Relaxed point defects in RbGaSi2S6 (P1)

Each is one defect in a periodic cell, named by the atoms that it adds and removes. Nearby atoms may have rearranged, and its site needn't be the most stable one. Unless it was free, the lattice is the bulk crystal's, which may come from another functional.

Zn in place of one Ga atom (Ga4Rb5S30Si10Zn, charge -1), relaxed in r2SCAN:
50
Lattice="-7.5316 -1.2027 6.2165 -6.3268 7.3729 -6.0004 -4.0157 -12.13 -0.0671" pbc="T T T"
Rb -6.34 7.327 -5.973
S -8.439 3.019 -5.043
Si -8.462 -1.276 -4.917
S -10.417 -1.638 -4.379
S -5.214 4.363 -4.351
S -7.346 0.076 -3.596
S -8.554 6.152 -3.478
Si -7.306 -4.203 -3.264
Si -8.438 1.894 -3.207
S -9.198 -4.727 -2.634
S -4.037 1.349 -2.621
S -10.37 1.376 -2.549
Zn -10.362 -2.757 -2.342
Ga -11.514 3.311 -2.264
Ga -5.171 3.289 -2.341
S -6.144 -3.281 -1.73
S -12.562 -3.204 -1.659
S -7.321 2.842 -1.673
S -8.399 -7.567 -0.669
S -3.219 -1.525 -0.666
S -9.55 -1.476 -0.556
S -10.719 4.595 -0.536
Rb -5.188 -6.181 -0.072
Rb -11.533 -6.035 -0.027
Rb -12.684 -0.089 0.034
Rb -6.417 -0.092 0
S -7.324 -10.424 0.965
S -8.447 -4.308 1.046
S -14.779 -4.261 1.12
S -9.616 1.746 1.095
Si -8.454 -8.612 1.174
Si -3.279 -2.553 1.181
Si -9.604 -2.484 1.255
Si -10.758 3.563 1.316
S -10.442 -8.971 1.74
S -5.262 -2.97 1.735
S -11.587 -2.906 1.831
S -7.37 -7.267 2.499
S -13.689 -7.223 2.551
S -8.539 -1.191 2.655
Si -7.336 -11.502 2.849
Si -8.461 -5.43 2.874
Si -9.627 0.651 2.952
S -9.3 -12.053 3.407
S -10.39 -5.947 3.534
Ga -10.372 -10.089 3.735
Ga -11.543 -4.014 3.813
S -12.53 -10.513 4.404
S -7.329 -4.513 4.416
S -9.539 -8.819 5.442

Zn in place of one Ga atom (Ga4Rb5S30Si10Zn, charge +1), loosely relaxed in r2SCAN:
50
Lattice="-7.5316 -1.2027 6.2165 -6.3268 7.3729 -6.0004 -4.0157 -12.13 -0.0671" pbc="T T T"
S -8.339 3.049 -5.029
Si -8.44 -1.328 -4.883
S -10.403 -1.85 -4.427
S -4.981 5.038 -3.908
S -7.359 0.03 -3.552
S -8.549 6.164 -3.486
Si -7.01 -4.306 -3.44
Si -8.405 1.9 -3.212
S -8.949 -5.256 -2.961
S -4.159 1.426 -2.752
S -10.333 1.373 -2.551
Zn -10.725 -2.41 -2.294
Ga -11.495 3.299 -2.292
Ga -5.149 3.317 -2.113
S -6.188 -3.358 -1.763
S -7.328 2.89 -1.653
S -12.669 -3.266 -1.583
S -3.258 -1.506 -0.664
S -9.475 -1.592 -0.604
S -10.721 4.696 -0.606
S -8.324 -7.533 -0.539
Rb -11.388 -5.983 -0.109
Rb -5.137 -6.192 0.024
Rb -12.809 -0.165 0.029
Rb -6.41 -0.079 0.009
S -7.31 -10.404 1.003
S -14.729 -4.299 1.038
S -9.864 1.735 0.979
S -8.429 -4.311 1.119
Si -3.254 -2.56 1.176
Si -10.515 3.732 1.223
Si -8.435 -8.604 1.289
Si -9.636 -2.522 1.267
S -5.238 -3.003 1.704
S -10.436 -8.969 1.776
S -11.615 -2.924 1.844
S -13.278 -7.196 2.382
S -7.354 -7.27 2.615
S -8.609 -1.126 2.595
Si -7.389 -11.533 2.839
Si -9.703 0.702 2.9
Si -8.443 -5.425 2.963
S -9.357 -12.088 3.372
S -10.368 -5.946 3.623
Ga -10.412 -10.123 3.745
Ga -11.533 -4.022 3.84
S -12.632 -10.424 4.325
S -7.28 -4.483 4.477
S -9.6 -8.87 5.482
Rb -7.658 -1.247 6.002

Zn in place of one Ga atom (Ga4Rb5S30Si10Zn, atomic moments summing to 0.7 μB), relaxed in r2SCAN:
50
Lattice="-7.5316 -1.2027 6.2165 -6.3268 7.3729 -6.0004 -4.0157 -12.13 -0.0671" pbc="T T T"
S -8.389 3.024 -5.043
Si -8.479 -1.285 -4.922
S -10.446 -1.685 -4.424
S -5.195 4.712 -4.123
S -7.357 0.052 -3.6
S -8.548 6.15 -3.478
Si -7.204 -4.176 -3.285
Si -8.424 1.891 -3.213
S -4.112 1.382 -2.704
S -10.353 1.369 -2.551
S -9.109 -4.74 -2.533
Zn -10.466 -2.793 -2.431
Ga -11.487 3.308 -2.255
Ga -5.177 3.32 -2.263
S -6.123 -3.239 -1.73
S -7.328 2.843 -1.661
S -12.578 -3.259 -1.642
S -9.452 -1.641 -0.651
S -3.21 -1.515 -0.664
S -8.374 -7.565 -0.608
S -10.745 4.657 -0.536
Rb -5.186 -6.165 -0.038
Rb -11.529 -6.074 -0.011
Rb -12.692 -0.176 -0.023
Rb -6.381 -0.077 -0.005
S -7.335 -10.435 0.977
S -9.758 1.776 1.043
S -14.808 -4.288 1.092
S -8.407 -4.347 1.095
Si -8.458 -8.623 1.222
Si -3.256 -2.565 1.179
Si -9.591 -2.546 1.233
Si -10.741 3.666 1.324
S -5.238 -2.986 1.734
S -10.456 -8.98 1.751
S -11.574 -2.938 1.806
S -13.591 -7.184 2.549
S -7.365 -7.303 2.562
S -8.576 -1.151 2.571
Si -7.364 -11.531 2.844
Si -8.439 -5.458 2.935
Si -9.684 0.677 2.905
S -9.329 -12.07 3.403
S -10.38 -5.957 3.57
Ga -10.41 -10.109 3.732
Ga -11.502 -4.01 3.819
S -12.596 -10.492 4.359
S -7.293 -4.521 4.457
S -9.571 -8.837 5.439
Rb -7.615 -1.234 6.085
